Relaxed structures: ZnS0.3125Te0.6875/Zn0.25Cd0.75Se on InP(110)

Each layer is strained to the substrate's lattice, and an alloy is one quasirandom cell.

A superlattice of the two layers (Cd24S10Se32Te22Zn40), relaxed in r2SCAN:
128
Lattice="8.3226 0 0 0 11.77 0 0 0 33.8521" pbc="T T T"
Zn 4.174 0.107 0.929
Zn 0.005 5.704 1.014
Te 6.254 10.361 1.04
S 2.085 4.522 1.15
Te 2.073 10.361 1.058
Zn 8.307 0.212 1.207
S 6.253 4.518 1.198
Zn 4.179 5.787 1.193
Te 4.189 1.671 3.006
Zn 1.936 3.025 2.968
Te 8.313 7.351 3.025
S 8.295 1.687 3.062
Zn 6.379 3.147 3.136
S 4.202 7.286 3.064
Zn 2.279 8.69 3.086
Zn 6.075 8.732 3.059
Zn 0.008 0.254 4.964
Zn 4.315 5.896 4.995
Zn 4.156 0.153 5.118
Te 2.086 4.489 5.132
S 6.241 4.485 5.133
Zn 8.162 5.827 5.11
Te 2.075 10.369 5.109
Te 6.254 10.383 5.104
Te 4.204 1.685 7.228
Te 8.316 1.66 7.245
Zn 6.262 3.302 7.248
Te 4.191 7.305 7.245
Te 8.301 7.292 7.248
Zn 2.063 8.857 7.245
Zn 6.267 8.9 7.251
Zn 2.103 3.195 7.417
Zn 4.184 0.112 9.282
S 6.252 4.483 9.347
Zn 8.319 5.685 9.313
S 2.087 4.499 9.367
Zn 4.191 5.784 9.429
Te 2.078 10.357 9.384
Te 6.26 10.365 9.377
Zn 8.308 0.225 9.474
Zn 1.934 3.056 11.238
Te 4.18 1.695 11.331
S 8.3 1.708 11.32
Zn 6.378 3.152 11.347
S 4.203 7.241 11.331
Te 8.316 7.294 11.354
Zn 2.276 8.644 11.401
Zn 6.085 8.678 11.365
Zn 0.002 0.22 13.171
Zn 4.312 5.899 13.29
Zn 4.149 0.104 13.379
Te 2.072 4.49 13.442
S 6.242 4.473 13.389
Te 2.061 10.349 13.406
Te 6.257 10.366 13.376
Zn 8.15 5.833 13.484
Zn 6.268 3.163 15.408
Te 4.192 7.453 15.445
Te 8.297 1.499 15.488
Te 4.195 1.595 15.49
Zn 2.059 3.025 15.608
Te 8.288 7.4 15.561
Zn 2.05 8.96 15.643
Zn 6.271 9.027 15.627
Zn 0.019 0.003 17.695
Se 2.085 4.208 17.745
Se 6.236 4.227 17.662
Cd 4.152 5.826 17.708
Se 1.967 10.245 17.746
Se 6.35 10.349 17.659
Cd 4.132 11.761 17.747
Cd 0.005 5.791 17.811
Se 0 1.469 19.691
Zn 6.265 2.854 19.713
Se 4.163 1.573 19.837
Zn 2.058 2.843 19.771
Se 4.033 7.399 19.813
Zn 2.052 8.838 19.782
Cd 6.243 8.809 19.785
Se 0.107 7.379 19.88
Se 2.064 4.172 21.841
Se 6.245 4.199 21.795
Se 2.068 10.152 21.85
Cd 0.019 0.028 21.924
Cd 4.139 5.795 21.914
Cd 4.127 11.768 21.932
Cd 0.006 5.787 21.955
Se 6.241 10.24 21.976
Cd 6.277 2.897 24.126
Cd 2.061 8.822 24.147
Se 4.155 1.368 24.152
Cd 2.049 2.903 24.155
Se 0 7.188 24.167
Se 4.151 7.211 24.154
Cd 6.252 8.798 24.166
Se 0.012 1.261 24.268
Se 6.349 10.343 26.298
Se 2.083 4.207 26.441
Se 6.233 4.228 26.428
Cd 0.009 5.799 26.394
Cd 4.145 5.825 26.399
Se 1.965 10.241 26.403
Cd 4.128 11.744 26.367
Zn 0.022 11.753 26.376
Se 8.317 1.431 28.385
Zn 2.057 2.796 28.437
Zn 6.262 2.819 28.436
Zn 2.052 8.857 28.43
Cd 6.245 8.863 28.449
Se 4.163 1.527 28.479
Se 0.098 7.401 28.462
Se 4.042 7.426 28.486
Se 2.073 4.152 30.476
Se 6.238 4.191 30.477
Cd 0.013 5.755 30.487
Cd 4.135 5.775 30.55
Se 2.06 10.15 30.509
Cd 4.126 0.01 30.631
Cd 0.018 0.055 30.679
Se 6.244 10.235 30.673
Cd 6.253 8.605 32.735
Cd 2.071 8.659 32.694
Se 4.157 1.487 32.806
Se 0.014 7.009 32.796
Se 0.004 1.462 32.945
Cd 2.077 3.081 32.901
Cd 6.246 3.079 32.911
Se 4.149 7.023 32.904
